Relaxed structures from a DFT study of the etch step (*O)2SiF2 + COF2(g) → (*O)SiF3 + *OCOF (COF2 breaking the Si-O back bond) on α-quartz SiO2(0001) with 9.7 geminal silanols per nm²

They can include metastable forms, forms that only their symmetry keeps from distorting, and reference structures, such as a clean host or a free molecule. Many lattices were held, and may come from another functional. Learned potentials proposed many of the starting structures, and made any amorphous part.

A slab (1 C, 4 F, 26 H, 83 O and 35 Si atoms), relaxed in r2SCAN+rVV10 with the first 56 atoms held:
149
Lattice="12.8783 0 0 -6.4392 11.153 0 0 0 25" pbc="T T F"
O 4.898 0.035 6
H 0.004 0.703 6.009
O 0.299 1.628 6
H 8.283 2.296 6.009
O 8.578 3.221 6
H 3.683 3.89 6.009
O 3.978 4.815 6
H -0.916 5.483 6.009
O -0.621 6.408 6
H 7.363 7.076 6.009
O 7.658 8.001 6
H 2.764 8.669 6.009
O 3.058 9.595 6
H -1.836 10.263 6.009
H 6.634 0.006 6.192
H 2.035 1.599 6.192
H 10.314 3.192 6.192
H 5.714 4.786 6.192
H 1.115 6.379 6.192
H -3.484 7.972 6.192
H 4.794 9.565 6.192
O 7.541 0.274 6.441
O 2.942 1.867 6.441
O -1.658 3.46 6.441
O 6.621 5.053 6.441
O 2.022 6.647 6.441
O -2.578 8.24 6.441
O 5.701 9.833 6.441
Si 4.106 0.968 7.098
Si -0.493 2.562 7.098
Si 7.786 4.155 7.098
Si 3.187 5.748 7.098
Si -1.413 7.341 7.098
Si 6.866 8.935 7.098
Si 2.267 10.528 7.098
O 9.677 0.513 7.697
O 5.077 2.107 7.697
O 0.478 3.7 7.697
O 8.757 5.293 7.697
O 4.157 6.887 7.697
O -0.442 8.48 7.697
O -5.042 10.073 7.697
O -0.869 1.538 8.291
O 7.41 3.131 8.291
O 2.81 4.724 8.291
O -1.789 6.317 8.291
O 6.49 7.911 8.291
O 1.891 9.504 8.291
O -2.709 11.097 8.291
Si 10.744 0.739 8.89
Si 6.144 2.333 8.89
Si 1.545 3.926 8.89
Si -3.054 5.519 8.89
Si 5.225 7.113 8.89
Si 0.625 8.706 8.89
Si -3.974 10.299 8.89
O 6.653 0.905 9.449
O 4.853 10.474 9.435
O 10.288 4.116 9.535
O 5.673 5.679 9.458
O 1.116 7.293 9.474
O -3.456 8.886 9.453
O 1.992 2.534 9.603
O 10.069 1.572 10.096
O 5.478 3.152 10.111
O 0.837 4.784 10.073
O 9.143 6.386 10.091
O 4.515 7.941 10.076
O -0.086 9.523 10.081
O -4.669 11.127 10.094
Si 4.455 9.455 10.619
Si -0.147 11.03 10.639
Si 10.03 3.057 10.738
Si 5.42 4.661 10.684
Si 0.822 6.27 10.686
Si -3.749 7.888 10.683
Si 1.706 1.44 10.778
O 2.963 9.792 11.114
O 4.808 0.138 11.196
O 7.68 8.215 11.329
O 8.564 3.255 11.4
O 3.969 4.838 11.371
O -0.61 6.536 11.384
O 0.246 1.603 11.454
O 6.593 4.96 11.752
O 1.969 6.491 11.801
O -2.626 8.137 11.819
O 7.326 0.066 11.862
O -1.711 3.262 11.871
O 5.487 9.613 11.851
O 2.809 1.545 11.971
Si 2.284 10.581 12.347
Si 4.173 0.863 12.486
Si 7.831 4.22 12.473
Si 3.229 5.756 12.482
Si -1.337 7.45 12.503
Si 6.832 8.977 12.46
Si -0.491 2.482 12.608
O 9.657 0.603 12.897
O 8.915 5.278 13.021
O 4.286 6.837 13.026
O 5.155 1.975 13.1
O -0.313 8.545 13.104
O -5.156 10.21 13.083
O 0.598 3.496 13.217
O 2.052 9.518 13.531
O -2.424 10.868 13.637
O 6.496 8.014 13.697
O 11.791 1.617 13.838
O 7.233 3.453 13.751
O 2.729 4.917 13.753
O -1.825 6.591 13.769
Si 0.8 8.818 14.248
Si 10.368 1 14.308
Si 6.049 2.522 14.337
Si -3.051 5.685 14.292
Si 5.211 7.241 14.285
F 1.439 0.807 14.38
Si 1.501 4.096 14.421
C -5.241 10.632 14.37
F 6.408 10.444 14.881
O 9.536 2.2 15.036
O 6.878 1.392 15.141
O -2.264 4.514 15.075
O 5.823 5.956 15.086
O 1.389 7.577 15.079
Si -2.772 10.284 15.072
H 6.68 0.434 15.208
H 8.605 1.971 15.239
H 10.172 3.63 15.194
H -0.438 4.925 15.209
O 0.519 5.134 15.227
H 6.788 6.016 15.218
O 8.764 6.488 15.247
H 0.966 6.679 15.167
O -4.37 10.013 15.208
H 4.205 10.052 15.218
O 5.071 3.359 15.323
H 5.232 4.327 15.34
H 3.387 7.97 15.316
O 4.332 8.198 15.264
O 0.185 9.928 15.307
O 2.178 3.053 15.438
F -2.204 8.849 15.396
O 3.93 10.969 15.382
H 3.152 3.071 15.47
H -3.763 7.014 15.971
F 4.169 0.091 16.21
H 0.168 9.652 16.228

A slab (1 C, 4 F, 26 H, 83 O and 35 Si atoms), relaxed in r2SCAN+rVV10 with the first 56 atoms held:
149
Lattice="12.8783 0 0 -6.4392 11.153 0 0 0 25" pbc="T T F"
O 4.898 0.035 6
H 0.004 0.703 6.009
O 0.299 1.628 6
H 8.283 2.296 6.009
O 8.578 3.221 6
H 3.683 3.89 6.009
O 3.978 4.815 6
H -0.916 5.483 6.009
O -0.621 6.408 6
H 7.363 7.076 6.009
O 7.658 8.001 6
H 2.764 8.669 6.009
O 3.058 9.595 6
H -1.836 10.263 6.009
H 6.634 0.006 6.192
H 2.035 1.599 6.192
H 10.314 3.192 6.192
H 5.714 4.786 6.192
H 1.115 6.379 6.192
H -3.484 7.972 6.192
H 4.794 9.565 6.192
O 7.541 0.274 6.441
O 2.942 1.867 6.441
O -1.658 3.46 6.441
O 6.621 5.053 6.441
O 2.022 6.647 6.441
O -2.578 8.24 6.441
O 5.701 9.833 6.441
Si 4.106 0.968 7.098
Si -0.493 2.562 7.098
Si 7.786 4.155 7.098
Si 3.187 5.748 7.098
Si -1.413 7.341 7.098
Si 6.866 8.935 7.098
Si 2.267 10.528 7.098
O 9.677 0.513 7.697
O 5.077 2.107 7.697
O 0.478 3.7 7.697
O 8.757 5.293 7.697
O 4.157 6.887 7.697
O -0.442 8.48 7.697
O -5.042 10.073 7.697
O -0.869 1.538 8.291
O 7.41 3.131 8.291
O 2.81 4.724 8.291
O -1.789 6.317 8.291
O 6.49 7.911 8.291
O 1.891 9.504 8.291
O -2.709 11.097 8.291
Si 10.744 0.739 8.89
Si 6.144 2.333 8.89
Si 1.545 3.926 8.89
Si -3.054 5.519 8.89
Si 5.225 7.113 8.89
Si 0.625 8.706 8.89
Si -3.974 10.299 8.89
O 6.657 0.906 9.445
O -3.456 8.885 9.45
O 4.857 10.476 9.439
O 10.286 4.117 9.54
O 5.672 5.679 9.458
O 1.106 7.291 9.478
O 1.999 2.534 9.599
O 10.064 1.574 10.093
O 5.48 3.151 10.112
O 0.839 4.782 10.076
O 9.143 6.389 10.09
O 4.507 7.939 10.072
O -0.085 9.526 10.08
O -4.664 11.126 10.097
Si 4.444 9.451 10.613
Si -0.146 11.033 10.636
Si 10.025 3.057 10.742
Si 5.424 4.66 10.685
Si 0.824 6.268 10.693
Si -3.743 7.89 10.683
Si 1.711 1.441 10.775
O 2.95 9.793 11.096
O 4.808 0.149 11.188
O 7.689 8.226 11.336
O 0.247 1.605 11.44
O 8.562 3.257 11.409
O 3.973 4.83 11.376
O -0.602 6.523 11.41
O 6.598 4.968 11.748
O 1.983 6.496 11.794
O -2.614 8.143 11.813
O 7.325 0.071 11.862
O -1.715 3.252 11.875
O 5.466 9.589 11.858
O 2.806 1.546 11.977
Si 2.285 10.584 12.336
Si 4.177 0.87 12.482
Si 7.836 4.234 12.478
Si 3.235 5.754 12.482
Si -1.335 7.45 12.515
Si 6.822 8.975 12.459
Si -0.487 2.476 12.599
O 9.675 0.596 12.879
O 8.921 5.295 13.014
O 4.304 6.825 13.027
O 5.16 1.978 13.1
O -0.305 8.542 13.112
O -5.208 10.236 13.088
O 0.595 3.498 13.206
O 2.063 9.518 13.519
O -2.422 10.865 13.625
O 6.519 8.001 13.704
O 11.818 1.593 13.828
O 7.228 3.475 13.757
O 2.722 4.922 13.754
O -1.856 6.62 13.785
Si 0.815 8.824 14.248
Si 10.384 0.994 14.291
Si 6.053 2.529 14.338
Si -3.092 5.731 14.321
Si 5.22 7.232 14.289
Si 1.489 4.103 14.414
C -5.23 10.577 14.398
F 1.497 0.739 14.488
O 9.549 2.199 15.003
F 6.441 10.394 14.954
O 6.895 1.403 15.133
O -2.352 4.554 15.129
O 5.816 5.949 15.101
O 1.404 7.581 15.077
Si -2.751 10.268 15.057
H 6.71 0.444 15.213
H 8.618 1.969 15.209
H 10.119 3.649 15.19
H -0.451 4.947 15.219
O 0.506 5.148 15.209
H 0.972 6.688 15.165
H -4.244 7.482 15.187
O -4.334 9.87 15.151
H 4.212 10.047 15.207
O 5.062 3.349 15.325
H 6.776 5.988 15.267
O 8.765 6.535 15.317
H 3.398 7.975 15.314
O 4.344 8.204 15.254
O 0.235 9.948 15.311
O 2.155 3.055 15.432
H 5.22 4.316 15.356
F -2.118 8.868 15.396
O 3.942 10.966 15.368
H 3.129 3.067 15.472
F 4.111 0.112 16.192
H 0.11 9.634 16.212

A slab (1 C, 4 F, 26 H, 83 O and 35 Si atoms), relaxed in r2SCAN+rVV10 with the first 56 atoms held:
149
Lattice="12.8783 0 0 -6.4392 11.153 0 0 0 25" pbc="T T F"
O 4.898 0.035 6
H 0.004 0.703 6.009
O 0.299 1.628 6
H 8.283 2.296 6.009
O 8.578 3.221 6
H 3.683 3.89 6.009
O 3.978 4.815 6
H -0.916 5.483 6.009
O -0.621 6.408 6
H 7.363 7.076 6.009
O 7.658 8.001 6
H 2.764 8.669 6.009
O 3.058 9.595 6
H -1.836 10.263 6.009
H 6.634 0.006 6.192
H 2.035 1.599 6.192
H 10.314 3.192 6.192
H 5.714 4.786 6.192
H 1.115 6.379 6.192
H -3.484 7.972 6.192
H 4.794 9.565 6.192
O 7.541 0.274 6.441
O 2.942 1.867 6.441
O -1.658 3.46 6.441
O 6.621 5.053 6.441
O 2.022 6.647 6.441
O -2.578 8.24 6.441
O 5.701 9.833 6.441
Si 4.106 0.968 7.098
Si -0.493 2.562 7.098
Si 7.786 4.155 7.098
Si 3.187 5.748 7.098
Si -1.413 7.341 7.098
Si 6.866 8.935 7.098
Si 2.267 10.528 7.098
O 9.677 0.513 7.697
O 5.077 2.107 7.697
O 0.478 3.7 7.697
O 8.757 5.293 7.697
O 4.157 6.887 7.697
O -0.442 8.48 7.697
O -5.042 10.073 7.697
O -0.869 1.538 8.291
O 7.41 3.131 8.291
O 2.81 4.724 8.291
O -1.789 6.317 8.291
O 6.49 7.911 8.291
O 1.891 9.504 8.291
O -2.709 11.097 8.291
Si 10.744 0.739 8.89
Si 6.144 2.333 8.89
Si 1.545 3.926 8.89
Si -3.054 5.519 8.89
Si 5.225 7.113 8.89
Si 0.625 8.706 8.89
Si -3.974 10.299 8.89
O 4.83 10.462 9.417
O 6.545 0.902 9.517
O 10.309 4.094 9.454
O 5.702 5.693 9.466
O 1.092 7.288 9.484
O -3.468 8.881 9.463
O 2.055 2.545 9.583
O 10.074 1.569 10.099
O 5.477 3.172 10.096
O 0.828 4.776 10.072
O 9.168 6.369 10.106
O 4.487 7.929 10.064
O -0.077 9.532 10.097
O -4.623 11.137 10.109
Si 4.442 9.442 10.602
Si 10.055 3.076 10.684
Si 5.429 4.668 10.683
Si 0.812 6.26 10.698
Si -3.725 7.872 10.695
Si -0.154 11.015 10.732
Si 1.782 1.462 10.768
O 2.974 9.767 11.156
O 8.599 3.319 11.338
O 3.969 4.848 11.347
O 7.691 8.147 11.339
O 0.303 1.653 11.387
O -0.606 6.513 11.433
O 4.859 0.014 11.492
O -1.662 3.335 11.774
O 6.586 4.953 11.774
O 1.973 6.483 11.798
O -2.603 8.133 11.83
O 5.518 9.602 11.789
O 7.418 0.118 11.852
O 2.873 1.582 11.976
Si 7.899 4.287 12.427
Si 6.818 8.932 12.426
Si 2.351 10.626 12.377
Si -0.41 2.603 12.486
Si 3.257 5.781 12.459
Si -1.317 7.457 12.542
Si 4.208 0.958 12.642
O 9.798 0.612 12.886
O 8.962 5.395 12.922
O 0.69 3.657 13.012
O 4.324 6.87 12.962
O -5.198 10.214 13.023
O 5.283 2.083 13.07
O -0.268 8.55 13.112
O 2.092 9.617 13.608
O 7.446 3.48 13.741
O 6.468 8.039 13.706
O -0.94 1.806 13.769
O 2.827 4.957 13.773
O -1.821 6.645 13.843
O 3.862 0.128 14.031
Si 10.695 0.888 14.224
Si 0.88 8.777 14.244
Si 6.295 2.487 14.287
Si 1.585 4.064 14.297
Si -3.077 5.717 14.283
Si 5.212 7.197 14.271
C -5.079 10.376 14.322
F 1.112 0.471 14.636
O 7.211 1.244 14.796
O 4.913 10.702 14.824
O 1.548 7.444 14.855
O -2.373 4.449 14.986
O 5.868 5.888 14.993
O 2.246 2.83 15.095
H 10.128 3.552 15.127
H 1.082 6.595 15.053
O -4.729 9.567 15.132
H 4.45 9.885 15.079
H 6.872 0.436 15.218
H 8.846 1.617 15.214
H -0.324 4.81 15.246
O 0.63 5.008 15.243
H 6.825 5.974 15.171
H -4.188 7.452 15.23
O 9.813 1.793 15.255
O 8.788 6.49 15.305
H 3.35 7.816 15.293
O 4.298 8.057 15.302
H 3.157 2.976 15.39
O 5.397 3.216 15.426
H 5.452 4.193 15.394
O 0.336 9.747 15.439
Si -2.506 11.017 15.619
F -2.273 9.485 15.923
H -0.265 9.366 16.087
F 5.179 0.593 16.255
F 2.777 0.417 16.505

A slab (1 C, 4 F, 26 H, 83 O and 35 Si atoms), relaxed in r2SCAN+rVV10 with the first 56 atoms held:
149
Lattice="12.8783 0 0 -6.4392 11.153 0 0 0 25" pbc="T T F"
O 4.898 0.035 6
H 0.004 0.703 6.009
O 0.299 1.628 6
H 8.283 2.296 6.009
O 8.578 3.221 6
H 3.683 3.89 6.009
O 3.978 4.815 6
H -0.916 5.483 6.009
O -0.621 6.408 6
H 7.363 7.076 6.009
O 7.658 8.001 6
H 2.764 8.669 6.009
O 3.058 9.595 6
H -1.836 10.263 6.009
H 6.634 0.006 6.192
H 2.035 1.599 6.192
H 10.314 3.192 6.192
H 5.714 4.786 6.192
H 1.115 6.379 6.192
H -3.484 7.972 6.192
H 4.794 9.565 6.192
O 7.541 0.274 6.441
O 2.942 1.867 6.441
O -1.658 3.46 6.441
O 6.621 5.053 6.441
O 2.022 6.647 6.441
O -2.578 8.24 6.441
O 5.701 9.833 6.441
Si 4.106 0.968 7.098
Si -0.493 2.562 7.098
Si 7.786 4.155 7.098
Si 3.187 5.748 7.098
Si -1.413 7.341 7.098
Si 6.866 8.935 7.098
Si 2.267 10.528 7.098
O 9.677 0.513 7.697
O 5.077 2.107 7.697
O 0.478 3.7 7.697
O 8.757 5.293 7.697
O 4.157 6.887 7.697
O -0.442 8.48 7.697
O -5.042 10.073 7.697
O -0.869 1.538 8.291
O 7.41 3.131 8.291
O 2.81 4.724 8.291
O -1.789 6.317 8.291
O 6.49 7.911 8.291
O 1.891 9.504 8.291
O -2.709 11.097 8.291
Si 10.744 0.739 8.89
Si 6.144 2.333 8.89
Si 1.545 3.926 8.89
Si -3.054 5.519 8.89
Si 5.225 7.113 8.89
Si 0.625 8.706 8.89
Si -3.974 10.299 8.89
O 6.644 0.913 9.464
O 2.03 2.509 9.488
O 10.293 4.102 9.494
O 5.699 5.689 9.475
O 1.087 7.288 9.502
O -3.502 8.878 9.479
O 4.786 10.473 9.482
O 10.051 1.571 10.088
O 5.474 3.16 10.103
O 0.854 4.759 10.09
O 9.142 6.364 10.095
O 4.549 7.945 10.098
O -0.061 9.541 10.088
O -4.649 11.131 10.099
Si 1.734 1.475 10.694
Si 10.011 3.063 10.702
Si 5.433 4.662 10.695
Si 0.811 6.248 10.71
Si -3.77 7.858 10.703
Si 4.498 9.443 10.692
Si -0.092 11.04 10.674
O 4.878 0.128 11.3
O 0.271 1.68 11.336
O 3.033 9.656 11.338
O 8.554 3.274 11.368
O 3.972 4.858 11.356
O -0.636 6.456 11.402
O 7.668 8.101 11.399
O 7.456 0.107 11.828
O 2.856 1.699 11.845
O -1.731 3.281 11.828
O 6.572 4.917 11.813
O 1.956 6.465 11.832
O -2.622 8.111 11.814
O 5.622 9.681 11.833
Si 4.188 1.028 12.445
Si -0.433 2.587 12.48
Si 7.867 4.227 12.484
Si 3.258 5.775 12.481
Si -1.35 7.402 12.507
Si 6.913 9.002 12.511
Si 2.334 10.584 12.464
O 9.827 0.535 12.966
O 5.232 2.121 12.992
O 0.637 3.686 12.979
O 8.955 5.304 12.987
O 4.314 6.874 12.997
O -0.279 8.501 13.015
O -4.943 10.14 13.058
O 3.797 0.101 13.722
O -0.85 1.698 13.76
O 7.393 3.396 13.788
O 2.821 4.9 13.773
O -1.83 6.613 13.826
O 6.469 8.143 13.798
O 1.921 9.727 13.772
Si -3.886 10.387 14.231
Si 10.736 0.87 14.271
Si 6.159 2.477 14.277
Si 1.53 4.065 14.276
Si -3.002 5.592 14.305
Si 5.227 7.231 14.292
Si 0.689 8.817 14.275
O -2.098 4.346 14.832
F -3.277 9.047 14.808
O 6.918 1.227 14.968
O 2.208 2.799 15.041
O 5.967 5.979 14.993
O 1.413 7.547 14.963
H 10.364 3.506 15.129
H 0.989 6.675 15.139
O 4.893 10.767 15.076
H 6.525 0.357 15.177
O 9.853 1.858 15.235
H -0.353 4.786 15.216
H 5.555 5.116 15.195
H 4.51 9.871 15.167
H 8.896 1.682 15.26
H 4.277 3.152 15.302
O 5.23 3.345 15.308
O 0.608 4.995 15.25
H 7.986 6.213 15.333
H 3.337 7.895 15.283
O 4.288 8.115 15.299
O -0.165 9.734 15.339
O 8.945 6.179 15.479
H -1.072 9.448 15.501
F -4.57 11.1 15.454
H 1.636 2.256 15.607
O -0.004 1.817 16.717
C -0.463 0.911 17.322
F -6.277 10.965 17.655
F 11.208 0.87 17.822

A slab (1 C, 4 F, 26 H, 83 O and 35 Si atoms), relaxed in r2SCAN+rVV10 with the first 56 atoms held:
149
Lattice="12.8783 0 0 -6.4392 11.153 0 0 0 25" pbc="T T F"
O 4.898 0.035 6
H 0.004 0.703 6.009
O 0.299 1.628 6
H 8.283 2.296 6.009
O 8.578 3.221 6
H 3.683 3.89 6.009
O 3.978 4.815 6
H -0.916 5.483 6.009
O -0.621 6.408 6
H 7.363 7.076 6.009
O 7.658 8.001 6
H 2.764 8.669 6.009
O 3.058 9.595 6
H -1.836 10.263 6.009
H 6.634 0.006 6.192
H 2.035 1.599 6.192
H 10.314 3.192 6.192
H 5.714 4.786 6.192
H 1.115 6.379 6.192
H -3.484 7.972 6.192
H 4.794 9.565 6.192
O 7.541 0.274 6.441
O 2.942 1.867 6.441
O -1.658 3.46 6.441
O 6.621 5.053 6.441
O 2.022 6.647 6.441
O -2.578 8.24 6.441
O 5.701 9.833 6.441
Si 4.106 0.968 7.098
Si -0.493 2.562 7.098
Si 7.786 4.155 7.098
Si 3.187 5.748 7.098
Si -1.413 7.341 7.098
Si 6.866 8.935 7.098
Si 2.267 10.528 7.098
O 9.677 0.513 7.697
O 5.077 2.107 7.697
O 0.478 3.7 7.697
O 8.757 5.293 7.697
O 4.157 6.887 7.697
O -0.442 8.48 7.697
O -5.042 10.073 7.697
O -0.869 1.538 8.291
O 7.41 3.131 8.291
O 2.81 4.724 8.291
O -1.789 6.317 8.291
O 6.49 7.911 8.291
O 1.891 9.504 8.291
O -2.709 11.097 8.291
Si 10.744 0.739 8.89
Si 6.144 2.333 8.89
Si 1.545 3.926 8.89
Si -3.054 5.519 8.89
Si 5.225 7.113 8.89
Si 0.625 8.706 8.89
Si -3.974 10.299 8.89
O 6.634 0.91 9.467
O 2.041 2.512 9.487
O 10.296 4.101 9.489
O 5.702 5.691 9.479
O 1.086 7.288 9.501
O -3.5 8.88 9.484
O 4.79 10.473 9.479
O 10.051 1.57 10.088
O 5.472 3.16 10.101
O 0.854 4.758 10.091
O 9.143 6.365 10.096
O 4.541 7.947 10.094
O -0.065 9.538 10.088
O -4.646 11.134 10.099
Si 1.741 1.479 10.693
Si 10.01 3.063 10.697
Si 5.427 4.66 10.693
Si 0.81 6.247 10.709
Si -3.77 7.859 10.708
Si 4.498 9.445 10.69
Si -0.107 11.035 10.675
O 4.864 0.112 11.306
O 0.275 1.693 11.323
O 3.961 4.855 11.343
O 3.035 9.677 11.336
O 8.55 3.28 11.353
O -0.637 6.451 11.403
O 7.672 8.107 11.406
O 7.438 0.105 11.831
O -1.735 3.283 11.826
O 6.558 4.906 11.822
O 1.954 6.468 11.832
O -2.622 8.104 11.822
O 5.62 9.676 11.83
O 2.857 1.697 11.852
Si 4.182 1.012 12.457
Si -0.433 2.589 12.472
Si 7.862 4.221 12.479
Si 3.259 5.775 12.473
Si -1.351 7.391 12.513
Si 6.906 8.999 12.52
Si 2.327 10.6 12.461
O 9.787 0.583 12.965
O 5.244 2.088 13.005
O 0.629 3.689 12.982
O 8.944 5.303 12.981
O 4.322 6.866 12.985
O -0.279 8.487 13.027
O -4.961 10.144 13.074
O 3.777 0.092 13.736
O -0.842 1.683 13.74
O 7.411 3.372 13.78
O 2.826 4.901 13.766
O -1.832 6.593 13.828
O 6.47 8.123 13.797
O 1.928 9.727 13.765
Si 10.772 0.809 14.241
Si 6.183 2.451 14.28
Si 1.537 4.063 14.269
Si -3.007 5.571 14.298
Si 5.237 7.2 14.288
Si 0.701 8.813 14.274
Si -3.92 10.403 14.257
O -2.11 4.308 14.805
F -3.331 9.068 14.865
O 4.966 10.644 14.884
O 6.949 1.209 14.979
O 2.228 2.794 15.017
O 5.994 5.941 14.96
O 1.429 7.545 14.961
H 10.352 3.476 15.107
H 1.006 6.672 15.135
H 4.526 9.806 15.12
H 6.552 0.339 15.184
H -0.328 4.779 15.236
H 5.58 5.084 15.184
H 8.973 1.581 15.334
O 9.936 1.731 15.323
H 4.301 3.136 15.296
O 5.255 3.321 15.312
O 0.628 5 15.251
H 7.992 6.19 15.34
H 3.336 7.833 15.282
O 4.29 8.04 15.321
O -0.148 9.729 15.344
H 1.662 2.215 15.545
O 8.95 6.144 15.487
H -1.055 9.447 15.51
F -4.608 11.151 15.459
O -0.186 2.22 16.671
C -1.091 1.991 17.39
F 11.455 0.815 17.857
F 10.964 2.883 17.885

A slab (1 C, 4 F, 26 H, 83 O and 35 Si atoms), relaxed in r2SCAN+rVV10 with the first 56 atoms held:
149
Lattice="12.8783 0 0 -6.4392 11.153 0 0 0 25" pbc="T T F"
O 4.898 0.035 6
H 0.004 0.703 6.009
O 0.299 1.628 6
H 8.283 2.296 6.009
O 8.578 3.221 6
H 3.683 3.89 6.009
O 3.978 4.815 6
H -0.916 5.483 6.009
O -0.621 6.408 6
H 7.363 7.076 6.009
O 7.658 8.001 6
H 2.764 8.669 6.009
O 3.058 9.595 6
H -1.836 10.263 6.009
H 6.634 0.006 6.192
H 2.035 1.599 6.192
H 10.314 3.192 6.192
H 5.714 4.786 6.192
H 1.115 6.379 6.192
H -3.484 7.972 6.192
H 4.794 9.565 6.192
O 7.541 0.274 6.441
O 2.942 1.867 6.441
O -1.658 3.46 6.441
O 6.621 5.053 6.441
O 2.022 6.647 6.441
O -2.578 8.24 6.441
O 5.701 9.833 6.441
Si 4.106 0.968 7.098
Si -0.493 2.562 7.098
Si 7.786 4.155 7.098
Si 3.187 5.748 7.098
Si -1.413 7.341 7.098
Si 6.866 8.935 7.098
Si 2.267 10.528 7.098
O 9.677 0.513 7.697
O 5.077 2.107 7.697
O 0.478 3.7 7.697
O 8.757 5.293 7.697
O 4.157 6.887 7.697
O -0.442 8.48 7.697
O -5.042 10.073 7.697
O -0.869 1.538 8.291
O 7.41 3.131 8.291
O 2.81 4.724 8.291
O -1.789 6.317 8.291
O 6.49 7.911 8.291
O 1.891 9.504 8.291
O -2.709 11.097 8.291
Si 10.744 0.739 8.89
Si 6.144 2.333 8.89
Si 1.545 3.926 8.89
Si -3.054 5.519 8.89
Si 5.225 7.113 8.89
Si 0.625 8.706 8.89
Si -3.974 10.299 8.89
O 6.641 0.912 9.468
O 2.033 2.515 9.5
O 10.294 4.101 9.493
O 5.698 5.688 9.475
O 1.085 7.287 9.498
O -3.497 8.882 9.488
O 4.8 10.472 9.469
O 10.047 1.567 10.086
O 5.472 3.159 10.103
O 0.849 4.764 10.088
O 9.146 6.367 10.096
O 4.539 7.944 10.092
O -0.06 9.54 10.091
O -4.648 11.133 10.098
Si 1.736 1.474 10.701
Si 10.003 3.059 10.697
Si 5.427 4.661 10.692
Si 0.81 6.252 10.71
Si -3.769 7.86 10.71
Si 4.492 9.445 10.677
Si -0.097 11.038 10.677
O 4.87 0.122 11.299
O 0.267 1.672 11.335
O 3.023 9.682 11.299
O 8.543 3.275 11.352
O 3.964 4.854 11.351
O -0.627 6.473 11.419
O 7.668 8.108 11.401
O 7.443 0.105 11.839
O -1.744 3.27 11.83
O 6.563 4.916 11.813
O 1.961 6.475 11.825
O -2.627 8.106 11.832
O 5.604 9.669 11.828
O 2.852 1.687 11.86
Si 2.337 10.59 12.45
Si 4.181 1.002 12.46
Si -0.442 2.578 12.475
Si 7.86 4.223 12.476
Si 3.261 5.782 12.473
Si -1.353 7.404 12.532
Si 6.894 8.997 12.511
O 9.816 0.557 12.951
O 5.229 2.078 13.031
O 0.63 3.685 12.958
O 8.95 5.297 12.977
O 4.326 6.87 12.987
O -0.304 8.51 13.069
O -4.986 10.159 13.057
O 3.775 0.053 13.718
O 1.957 9.687 13.735
O -0.84 1.698 13.77
O 7.396 3.382 13.775
O 2.815 4.917 13.769
O -1.835 6.587 13.835
O 6.47 8.129 13.797
Si 1.535 4.057 14.244
Si -3.933 10.387 14.234
Si 10.756 0.826 14.257
Si 6.185 2.449 14.292
Si -3.006 5.56 14.299
Si 5.24 7.203 14.291
Si 0.72 8.812 14.288
O -2.104 4.3 14.805
F -3.423 9.046 14.878
O 4.954 10.674 14.927
O 6.981 1.223 14.978
O 2.251 2.783 14.968
O 5.999 5.943 14.958
O 1.426 7.518 14.954
H 10.357 3.465 15.111
H 0.991 6.655 15.13
H 4.515 9.832 15.144
H 6.605 0.35 15.221
H -0.355 4.753 15.189
H 5.586 5.087 15.187
H 8.925 1.611 15.281
O 9.887 1.771 15.277
H 1.718 2.066 15.33
H 4.309 3.126 15.31
O 5.262 3.317 15.332
O 0.608 4.945 15.253
H 7.986 6.173 15.334
H 3.344 7.826 15.293
O 4.295 8.039 15.328
F 1.814 0.035 15.421
O -0.018 9.773 15.386
O 8.943 6.119 15.488
H -0.878 9.546 15.757
O -2.047 11.107 16.833
C 3.519 0.325 17.532
F 3.101 1.564 17.635
F -3.632 10.733 18.338
